Relaxed surfaces of Ta7W5 (P4/mmm)

Miller indices refer to the conventional cell with roughly a = 3.2 Å, c = 19.4 Å. A slab's termination, or an adsorbate's site, needn't be the most stable one. Unless it was free, the lattice is the bulk crystal's, which may come from another functional.

A (001) slab (7 Ta and 5 W atoms), relaxed in r2SCAN with the first 6 atoms held:
12
Lattice="3.2395 0 0 0 3.2395 0 0 0 32.6008" pbc="T T F"
W 1.62 1.62 12.259
Ta 0 0 13.819
Ta 1.62 1.62 15.569
W 0 0 17.134
Ta 1.62 1.62 18.754
W 0 0 20.36
Ta 0 0 7.581
W 1.62 1.62 8.977
Ta 0 0 10.649
Ta 1.62 1.62 21.95
W 0 0 23.624
Ta 1.62 1.62 25.02

A (110) slab (35 Ta and 25 W atoms), relaxed in r2SCAN:
60
Lattice="4.5813 0 0 0 19.4508 0 0 0 24.0626" pbc="T T F"
Ta 0 0 7.541
W 2.291 1.625 7.516
Ta 0 3.151 7.51
Ta 2.291 4.981 7.502
W 0 6.51 7.515
Ta 2.291 8.133 7.534
W 0 9.725 7.518
Ta 2.291 11.318 7.534
W 0 12.941 7.515
Ta 2.291 14.47 7.502
Ta 0 16.3 7.51
W 2.291 17.826 7.516
Ta 2.291 0 9.749
W 0 1.626 9.738
Ta 2.291 3.199 9.737
Ta 0 4.923 9.737
W 2.291 6.495 9.736
W 2.291 9.725 9.748
W 2.291 12.956 9.736
Ta 0 14.527 9.737
Ta 2.291 16.252 9.737
W 0 17.825 9.738
Ta 0 8.119 9.753
Ta 0 11.332 9.753
Ta 0 0 12.031
W 2.291 1.629 12.031
Ta 0 3.187 12.031
Ta 2.291 4.927 12.031
W 0 6.488 12.031
Ta 2.291 8.117 12.031
W 0 9.725 12.031
Ta 2.291 11.333 12.031
W 0 12.963 12.031
Ta 2.291 14.524 12.031
Ta 0 16.263 12.031
W 2.291 17.821 12.031
Ta 2.291 0 14.313
W 0 1.626 14.325
Ta 2.291 3.199 14.326
Ta 0 4.923 14.326
W 2.291 6.495 14.326
Ta 0 8.119 14.31
W 2.291 9.725 14.315
Ta 0 11.332 14.31
W 2.291 12.956 14.326
Ta 0 14.527 14.326
Ta 2.291 16.252 14.326
W 0 17.825 14.325
Ta 0 0 16.521
W 2.291 1.625 16.546
W 0 6.51 16.547
Ta 2.291 8.133 16.528
W 0 9.725 16.544
Ta 2.291 11.318 16.528
W 0 12.941 16.547
W 2.291 17.826 16.546
Ta 0 3.151 16.553
Ta 2.291 4.981 16.561
Ta 2.291 14.47 16.561
Ta 0 16.3 16.553

A (106) slab (35 Ta and 25 W atoms), relaxed in r2SCAN:
60
Lattice="3.2395 0 0 0 27.4978 0 0 0 24.1675" pbc="T T F"
Ta 1.62 9.056 7.503
Ta 0 20.532 7.495
Ta 1.62 0.012 7.581
W 0 2.277 7.576
Ta 1.62 4.535 7.581
W 0 6.875 7.591
Ta 0 11.544 7.581
W 1.62 13.752 7.566
Ta 0 16.015 7.575
W 1.62 18.348 7.577
Ta 1.62 23.027 7.571
W 0 25.236 7.569
W 0 0.005 9.805
Ta 1.62 2.274 9.81
W 0 4.557 9.791
Ta 1.62 6.836 9.768
Ta 0 9.199 9.807
W 1.62 11.472 9.778
Ta 0 13.75 9.809
W 1.62 16.037 9.786
Ta 0 18.31 9.757
Ta 1.62 20.672 9.793
W 0 22.951 9.767
Ta 1.62 25.231 9.81
Ta 0 16.015 12.046
Ta 1.62 0.003 12.1
W 0 2.283 12.109
Ta 1.62 4.536 12.054
Ta 0 6.923 12.121
W 1.62 9.183 12.068
Ta 0 11.469 12.084
W 1.62 13.755 12.1
Ta 1.62 18.402 12.113
W 0 20.655 12.059
Ta 1.62 22.935 12.067
W 0 25.218 12.084
Ta 1.62 2.266 14.374
Ta 0 4.627 14.41
W 1.62 6.901 14.381
Ta 0 9.188 14.358
W 1.62 11.466 14.389
Ta 0 13.739 14.36
Ta 1.62 16.102 14.399
W 0 18.381 14.377
Ta 1.62 20.664 14.358
W 0 22.933 14.363
Ta 1.62 25.205 14.357
W 0 27.485 14.4
W 1.62 4.59 16.59
Ta 0 6.923 16.592
W 1.62 9.186 16.601
Ta 0 11.394 16.587
W 0 16.063 16.576
Ta 1.62 18.403 16.587
W 0 20.661 16.592
Ta 1.62 22.926 16.586
W 0 25.199 16.598
Ta 1.62 27.409 16.597
Ta 0 2.405 16.673
Ta 1.62 13.882 16.665

A (111) slab (35 Ta and 25 W atoms), relaxed in r2SCAN with the first 22 atoms held:
60
Lattice="4.5813 0 0 2.2907 19.5853 0 0 0 26.07" pbc="T T F"
Ta 2.291 7.528 11.047
W 4.581 9.123 11.235
Ta 2.291 10.717 11.423
W 4.581 12.326 11.612
Ta 2.291 13.881 11.795
Ta 4.581 15.619 12
W 2.291 17.168 12.182
Ta 4.581 18.782 12.372
W 4.581 0.81 12.562
Ta 2.291 2.359 12.745
Ta 4.581 4.097 12.949
W 2.291 5.651 13.133
Ta 4.581 7.26 13.322
W 2.291 8.855 13.51
Ta 4.581 10.45 13.698
W 2.291 12.059 13.887
Ta 4.581 13.613 14.07
Ta 2.291 15.351 14.275
W 4.581 16.9 14.457
Ta 2.291 18.514 14.647
W 2.291 0.542 14.837
Ta 4.581 2.091 15.02
Ta 4.581 16.346 7.665
W 2.291 17.864 7.755
Ta 4.581 19.38 7.927
W 4.581 1.43 8.084
Ta 2.291 2.912 8.244
Ta 4.581 4.686 8.452
W 2.291 6.214 8.642
Ta 4.581 7.814 8.844
W 2.291 9.381 9.014
Ta 4.581 10.961 9.209
W 2.291 12.557 9.373
Ta 4.581 14.081 9.549
Ta 2.291 15.848 9.638
W 4.581 17.457 9.937
Ta 2.291 19.07 10.123
W 2.291 1.108 10.295
Ta 4.581 2.662 10.479
Ta 2.291 4.367 10.678
W 4.581 5.924 10.85
Ta 2.291 3.806 15.225
W 4.581 5.365 15.406
Ta 2.291 6.971 15.58
W 4.581 8.562 15.769
Ta 2.291 10.162 15.948
W 4.581 11.772 16.136
Ta 2.291 13.384 16.444
Ta 4.581 15.146 16.516
W 2.291 16.664 16.696
Ta 4.581 18.261 16.849
W 4.581 0.282 17.055
Ta 2.291 1.786 17.235
Ta 4.581 3.574 17.452
W 2.291 5.101 17.621
Ta 4.581 6.696 17.789
W 2.291 8.239 17.984
Ta 4.581 9.838 18.148
W 2.291 11.36 18.319
Ta 4.581 12.88 18.406

A (112) slab (35 Ta and 25 W atoms), relaxed in r2SCAN:
60
Lattice="4.5813 0 0 0 19.9831 0 0 0 26.0153" pbc="T T F"
Ta 0 4.488 7.671
W 2.291 5.98 7.939
Ta 0 16.011 8.055
Ta 0 7.462 8.281
W 2.291 17.503 8.307
W 2.291 9.022 8.63
Ta 0 18.978 8.643
W 2.291 0.581 8.965
Ta 0 10.52 8.988
Ta 0 2.03 9.294
W 2.291 12.061 9.307
Ta 2.291 3.741 9.561
Ta 0 13.555 9.652
Ta 2.291 15.29 9.937
W 0 5.302 10.062
Ta 2.291 6.876 10.437
W 0 16.851 10.438
W 0 8.442 10.798
Ta 2.291 18.432 10.81
W 0 0.032 11.164
Ta 2.291 10.004 11.176
Ta 2.291 1.559 11.506
W 0 11.576 11.524
Ta 0 3.22 11.908
Ta 2.291 13.108 11.861
W 2.291 4.733 12.25
Ta 0 14.772 12.274
Ta 0 6.336 12.645
W 2.291 16.281 12.613
W 2.291 7.891 13.008
Ta 0 17.882 13.008
Ta 0 9.446 13.371
W 2.291 19.484 13.402
Ta 0 1.009 13.741
W 2.291 11.049 13.765
Ta 0 12.562 14.107
Ta 2.291 2.674 14.155
W 0 4.205 14.491
Ta 2.291 14.222 14.51
Ta 2.291 5.777 14.839
W 0 15.75 14.851
W 0 7.34 15.217
Ta 2.291 17.333 15.205
Ta 2.291 8.906 15.578
W 0 18.914 15.578
W 0 10.48 15.953
Ta 2.291 0.492 16.078
Ta 0 2.227 16.364
Ta 2.291 12.041 16.455
W 2.291 3.721 16.709
Ta 0 13.752 16.721
Ta 0 5.262 17.028
W 2.291 15.201 17.051
W 2.291 6.76 17.385
Ta 0 16.787 17.372
Ta 0 8.32 17.735
W 2.291 18.262 17.708
Ta 0 19.754 17.961
W 2.291 9.802 18.077
Ta 0 11.294 18.344
